Relaxed crystal structures

HoFe5Al7 (Imm2), relaxed in r2SCAN:
{"group": "Imm2", "cell": {"a": 4.978, "b": 8.681, "c": 8.682}, "sites": [["Ho", "2a", 0, 0, 0], ["Fe", "2b", 0, 0.5, 0.2695], ["Fe", "8e", 0.2499, 0.2498, 0.7558], ["Al", "2a", 0, 0, 0.3452], ["Al", "2a", 0, 0, 0.6652], ["Al", "2b", 0, 0.5, 0.7307], ["Al", "4d", 0, 0.2899, 0.5008], ["Al", "4d", 0, 0.3434, 0.011]]}

NdFe4Al8 (I4/mmm), relaxed in r2SCAN:
{"group": "I4/mmm", "cell": {"a": 8.807, "c": 5.01}, "sites": [["Nd", "2a", 0, 0, 0], ["Fe", "8f", 0.25, 0.25, 0.25], ["Al", "8i", 0.3437, 0, 0], ["Al", "8j", 0.2745, 0.5, 0]]}

YFe3Al9 (C2/m), relaxed in r2SCAN:
{"group": "C2/m", "cell": {"a": 5.028, "b": 12.497, "c": 6.682, "beta": 111.28}, "sites": [["Y", "2a", 0, 0, 0], ["Fe", "2d", 0, 0.5, 0.5], ["Fe", "4e", 0.25, 0.25, 0], ["Al", "2c", 0, 0, 0.5], ["Al", "8j", 0.0968, 0.3879, 0.2147], ["Al", "8j", 0.1771, 0.1769, 0.3386]]}

ScFe4Al8 (I4/mmm), relaxed in r2SCAN:
{"group": "I4/mmm", "cell": {"a": 8.609, "c": 4.97}, "sites": [["Sc", "2a", 0, 0, 0], ["Fe", "8f", 0.25, 0.25, 0.25], ["Al", "8i", 0.3375, 0, 0], ["Al", "8j", 0.2815, 0.5, 0]]}

CeFe2Al10 (Cmcm), relaxed in r2SCAN:
{"group": "Cmcm", "cell": {"a": 8.914, "b": 10.153, "c": 8.966}, "sites": [["Ce", "4c", 0, 0.1228, 0.25], ["Fe", "8d", 0.25, 0.25, 0], ["Al", "8e", 0.2278, 0, 0], ["Al", "8f", 0, 0.1624, 0.5987], ["Al", "8f", 0, 0.3769, 0.0532], ["Al", "8g", 0.1489, 0.6276, 0.25], ["Al", "8g", 0.2301, 0.3608, 0.25]]}
